Relaxed surfaces of GaFe3NiCo5Si2 (Pmn21)

Miller indices refer to the conventional cell with roughly a = 4.0 Å, b = 12.0 Å, c = 5.6 Å. A slab's termination, or an adsorbate's site, needn't be the most stable one. Unless it was free, the lattice is the bulk crystal's, which may come from another functional.

A (010) slab (10 Co, 6 Fe, 2 Ga, 2 Ni and 4 Si atoms, net moment 30.2 μB), relaxed in RPBE:
24
Lattice="4.0538 0 0 0 5.6715 0 0 0 24.3079" pbc="T T F"
Ga 2.027 2.839 6.93
Fe 2.027 5.637 7.115
Ni 0 1.371 7.256
Co 0 4.29 7.272
Fe 0 2.847 9.149
Si 0 0.005 9.158
Co 2.027 1.409 9.184
Co 2.027 4.268 9.186
Si 2.027 2.834 11.143
Fe 2.027 0.002 11.151
Co 0 1.409 11.167
Co 0 4.264 11.165
Co 2.027 1.428 13.143
Co 2.027 4.244 13.141
Fe 0 2.838 13.157
Si 0 5.67 13.165
Co 0 1.432 15.122
Co 0 4.245 15.124
Fe 2.027 0.011 15.159
Si 2.027 2.841 15.15
Co 2.027 1.455 17.036
Ni 2.027 4.207 17.052
Fe 0 2.802 17.193
Ga 0 0.003 17.378

A (010) slab with H added as an adsorbate (20 Co, 12 Fe, 4 Ga, 1 H, 4 Ni and 8 Si atoms, net moment 60.1 μB), relaxed in RPBE with the first 32 atoms held:
49
Lattice="4.0538 5.6715 0 -4.0538 5.6715 0 0 0 24.3079" pbc="T T F"
Ga -2.027 2.839 5.68
Ga 2.027 2.839 5.68
Fe -2.027 5.637 5.865
Fe 2.027 5.637 5.865
Ni 0 1.371 6.006
Co 0 4.29 6.022
Ni 0 7.043 6.006
Co 0 9.962 6.022
Si 0 0.005 7.908
Fe 0 2.847 7.899
Co -2.027 4.268 7.936
Co 2.027 4.268 7.936
Si 0 5.677 7.908
Co -2.027 7.081 7.934
Co 2.027 7.081 7.934
Fe 0 8.519 7.899
Co 0 1.409 9.917
Co 0 4.264 9.915
Fe -2.027 5.674 9.901
Fe 2.027 5.674 9.901
Co 0 7.08 9.917
Si -2.027 8.506 9.893
Si 2.027 8.506 9.893
Co 0 9.935 9.915
Fe 0 2.838 11.907
Co -2.027 4.244 11.891
Co 2.027 4.244 11.891
Si 0 5.67 11.915
Co -2.027 7.1 11.893
Co 2.027 7.1 11.893
Fe 0 8.509 11.907
Si 0 11.342 11.915
Co 0.003 1.44 13.873
Si -2.027 2.841 13.89
Si 2.027 2.851 13.866
Co -0.001 4.24 13.879
Fe -2.027 5.683 13.911
Fe 2.027 5.673 13.915
Co -0.003 7.111 13.873
Co 0.001 9.912 13.879
Ni -2.027 4.19 15.79
Ni 2.027 4.195 15.816
Co 2.027 7.141 15.767
Co -2.027 7.177 15.759
Fe -0.011 2.787 15.998
Fe 0.011 8.459 15.998
Ga -4.041 5.684 16.093
Ga -0.012 5.684 16.093
H -2.027 8.489 16.855

A (010) slab with H added as an adsorbate (20 Co, 12 Fe, 4 Ga, 1 H, 4 Ni and 8 Si atoms, net moment 60.1 μB), relaxed in RPBE with the first 32 atoms held:
49
Lattice="4.0538 5.6715 0 -4.0538 5.6715 0 0 0 24.3079" pbc="T T F"
Ga -2.027 2.839 5.68
Ga 2.027 2.839 5.68
Fe -2.027 5.637 5.865
Fe 2.027 5.637 5.865
Ni 0 1.371 6.006
Co 0 4.29 6.022
Ni 0 7.043 6.006
Co 0 9.962 6.022
Si 0 0.005 7.908
Fe 0 2.847 7.899
Co -2.027 4.268 7.936
Co 2.027 4.268 7.936
Si 0 5.677 7.908
Co -2.027 7.081 7.934
Co 2.027 7.081 7.934
Fe 0 8.519 7.899
Co 0 1.409 9.917
Co 0 4.264 9.915
Fe -2.027 5.674 9.901
Fe 2.027 5.674 9.901
Co 0 7.08 9.917
Si -2.027 8.506 9.893
Si 2.027 8.506 9.893
Co 0 9.935 9.915
Fe 0 2.838 11.907
Co -2.027 4.244 11.891
Co 2.027 4.244 11.891
Si 0 5.67 11.915
Co -2.027 7.1 11.893
Co 2.027 7.1 11.893
Fe 0 8.509 11.907
Si 0 11.342 11.915
Co 0.001 1.437 13.871
Si -2.023 2.84 13.891
Si 2.026 2.848 13.87
Co -0.002 4.243 13.875
Fe -2.026 5.686 13.915
Fe 2.027 5.669 13.917
Co -0.003 7.109 13.873
Co 0.001 9.913 13.881
Ni -2.02 4.194 15.791
Ni 2.032 4.191 15.823
Co 2.033 7.137 15.768
Co -2.019 7.178 15.77
Fe -0.008 2.788 15.994
Fe 0.028 8.46 15.98
Ga -4.039 5.682 16.1
Ga -0.008 5.687 16.099
H 1.754 2.812 16.855

A (010) slab with OH added as an adsorbate (20 Co, 12 Fe, 4 Ga, 1 H, 4 Ni, 1 O and 8 Si atoms, net moment 60.6 μB), relaxed in RPBE with the first 32 atoms held:
50
Lattice="4.0538 5.6715 0 -4.0538 5.6715 0 0 0 24.3079" pbc="T T F"
Ga -2.027 2.839 5.68
Ga 2.027 2.839 5.68
Fe -2.027 5.637 5.865
Fe 2.027 5.637 5.865
Ni 0 1.371 6.006
Co 0 4.29 6.022
Ni 0 7.043 6.006
Co 0 9.962 6.022
Si 0 0.005 7.908
Fe 0 2.847 7.899
Co -2.027 4.268 7.936
Co 2.027 4.268 7.936
Si 0 5.677 7.908
Co -2.027 7.081 7.934
Co 2.027 7.081 7.934
Fe 0 8.519 7.899
Co 0 1.409 9.917
Co 0 4.264 9.915
Fe -2.027 5.674 9.901
Fe 2.027 5.674 9.901
Co 0 7.08 9.917
Si -2.027 8.506 9.893
Si 2.027 8.506 9.893
Co 0 9.935 9.915
Fe 0 2.838 11.907
Co -2.027 4.244 11.891
Co 2.027 4.244 11.891
Si 0 5.67 11.915
Co -2.027 7.1 11.893
Co 2.027 7.1 11.893
Fe 0 8.509 11.907
Si 0 11.342 11.915
Co 0.006 1.443 13.892
Si -2.011 2.838 13.89
Si 2.012 2.823 13.896
Co -0.002 4.239 13.885
Fe -2.027 5.701 13.937
Fe 2.023 5.693 13.879
Co -0.019 7.107 13.876
Co 0.004 9.903 13.854
Ni 2.028 4.248 15.737
Ni -2.003 4.184 15.787
Co 2.053 7.111 15.767
Co -2.007 7.19 15.869
Fe 0.038 8.48 15.916
Ga -0.001 11.268 16.035
Fe -0.006 2.822 16.1
Ga -0.003 5.697 16.099
O 1.103 2.132 17.588
H 1.629 2.806 18.051

A (010) slab with OH added as an adsorbate (20 Co, 12 Fe, 4 Ga, 1 H, 4 Ni, 1 O and 8 Si atoms, net moment 61.1 μB), relaxed in RPBE with the first 32 atoms held:
50
Lattice="4.0538 5.6715 0 -4.0538 5.6715 0 0 0 24.3079" pbc="T T F"
Ga -2.027 2.839 5.68
Ga 2.027 2.839 5.68
Fe -2.027 5.637 5.865
Fe 2.027 5.637 5.865
Ni 0 1.371 6.006
Co 0 4.29 6.022
Ni 0 7.043 6.006
Co 0 9.962 6.022
Si 0 0.005 7.908
Fe 0 2.847 7.899
Co -2.027 4.268 7.936
Co 2.027 4.268 7.936
Si 0 5.677 7.908
Co -2.027 7.081 7.934
Co 2.027 7.081 7.934
Fe 0 8.519 7.899
Co 0 1.409 9.917
Co 0 4.264 9.915
Fe -2.027 5.674 9.901
Fe 2.027 5.674 9.901
Co 0 7.08 9.917
Si -2.027 8.506 9.893
Si 2.027 8.506 9.893
Co 0 9.935 9.915
Fe 0 2.838 11.907
Co -2.027 4.244 11.891
Co 2.027 4.244 11.891
Si 0 5.67 11.915
Co -2.027 7.1 11.893
Co 2.027 7.1 11.893
Fe 0 8.509 11.907
Si 0 11.342 11.915
Co 0.004 1.438 13.883
Si -2.016 2.842 13.889
Si 2.017 2.845 13.871
Co 0.002 4.236 13.897
Fe -2.027 5.693 13.913
Fe 2.026 5.667 13.911
Co -0.011 7.111 13.872
Co -0.005 9.907 13.881
Ni -2.016 4.219 15.796
Ni 2.043 4.226 15.818
Co 2.031 7.129 15.763
Co -2.006 7.171 15.786
Fe 0.072 8.46 15.949
Fe -0.067 2.787 16.03
Ga -0.013 5.716 16.077
Ga 0.006 11.326 16.069
O 1.49 2.806 17.307
H 1.527 2.726 18.273

A (010) slab with OH added as an adsorbate (20 Co, 12 Fe, 4 Ga, 1 H, 4 Ni, 1 O and 8 Si atoms, net moment 60.7 μB), relaxed in RPBE with the first 32 atoms held:
50
Lattice="4.0538 5.6715 0 -4.0538 5.6715 0 0 0 24.3079" pbc="T T F"
Ga -2.027 2.839 5.68
Ga 2.027 2.839 5.68
Fe -2.027 5.637 5.865
Fe 2.027 5.637 5.865
Ni 0 1.371 6.006
Co 0 4.29 6.022
Ni 0 7.043 6.006
Co 0 9.962 6.022
Si 0 0.005 7.908
Fe 0 2.847 7.899
Co -2.027 4.268 7.936
Co 2.027 4.268 7.936
Si 0 5.677 7.908
Co -2.027 7.081 7.934
Co 2.027 7.081 7.934
Fe 0 8.519 7.899
Co 0 1.409 9.917
Co 0 4.264 9.915
Fe -2.027 5.674 9.901
Fe 2.027 5.674 9.901
Co 0 7.08 9.917
Si -2.027 8.506 9.893
Si 2.027 8.506 9.893
Co 0 9.935 9.915
Fe 0 2.838 11.907
Co -2.027 4.244 11.891
Co 2.027 4.244 11.891
Si 0 5.67 11.915
Co -2.027 7.1 11.893
Co 2.027 7.1 11.893
Fe 0 8.509 11.907
Si 0 11.342 11.915
Co 0 7.116 13.85
Co -0.004 1.437 13.874
Si -2.012 2.841 13.887
Si 2.008 2.859 13.885
Co 0.001 4.236 13.896
Fe -2.032 5.68 13.889
Fe 2.026 5.654 13.937
Co -0.017 9.907 13.886
Co -2.011 7.117 15.728
Ni -1.994 4.218 15.783
Co 2.052 7.141 15.761
Ni 2.064 4.168 15.892
Fe 0.063 8.453 15.931
Ga 0.002 5.748 16.035
Fe -0.003 2.746 16.084
Ga -4.032 5.66 16.098
O 1.083 3.457 17.567
H 1.6 2.824 18.096

A (010) slab (20 Co, 12 Fe, 4 Ga, 4 Ni and 8 Si atoms, net moment 60.6 μB), relaxed in RPBE with the first 32 atoms held:
48
Lattice="4.0538 5.6715 0 -4.0538 5.6715 0 0 0 24.3079" pbc="T T F"
Ga -2.027 2.839 5.68
Ga 2.027 2.839 5.68
Fe -2.027 5.637 5.865
Fe 2.027 5.637 5.865
Ni 0 1.371 6.006
Co 0 4.29 6.022
Ni 0 7.043 6.006
Co 0 9.962 6.022
Si 0 0.005 7.908
Fe 0 2.847 7.899
Co -2.027 4.268 7.936
Co 2.027 4.268 7.936
Si 0 5.677 7.908
Co -2.027 7.081 7.934
Co 2.027 7.081 7.934
Fe 0 8.519 7.899
Co 0 1.409 9.917
Co 0 4.264 9.915
Fe -2.027 5.674 9.901
Fe 2.027 5.674 9.901
Co 0 7.08 9.917
Si -2.027 8.506 9.893
Si 2.027 8.506 9.893
Co 0 9.935 9.915
Fe 0 2.838 11.907
Co -2.027 4.244 11.891
Co 2.027 4.244 11.891
Si 0 5.67 11.915
Co -2.027 7.1 11.893
Co 2.027 7.1 11.893
Fe 0 8.509 11.907
Si 0 11.342 11.915
Co 0 1.432 13.872
Si -2.027 2.84 13.898
Si 2.027 2.84 13.898
Co 0 4.244 13.875
Fe -2.027 5.683 13.906
Fe 2.027 5.683 13.906
Co 0 7.103 13.872
Co 0 9.916 13.875
Ni -2.026 4.206 15.798
Ni 2.027 4.207 15.797
Co -2.026 7.122 15.786
Co 2.028 7.122 15.786
Fe 0.001 2.801 15.944
Fe 0 8.472 15.943
Ga -4.053 5.672 16.133
Ga 0 5.671 16.133
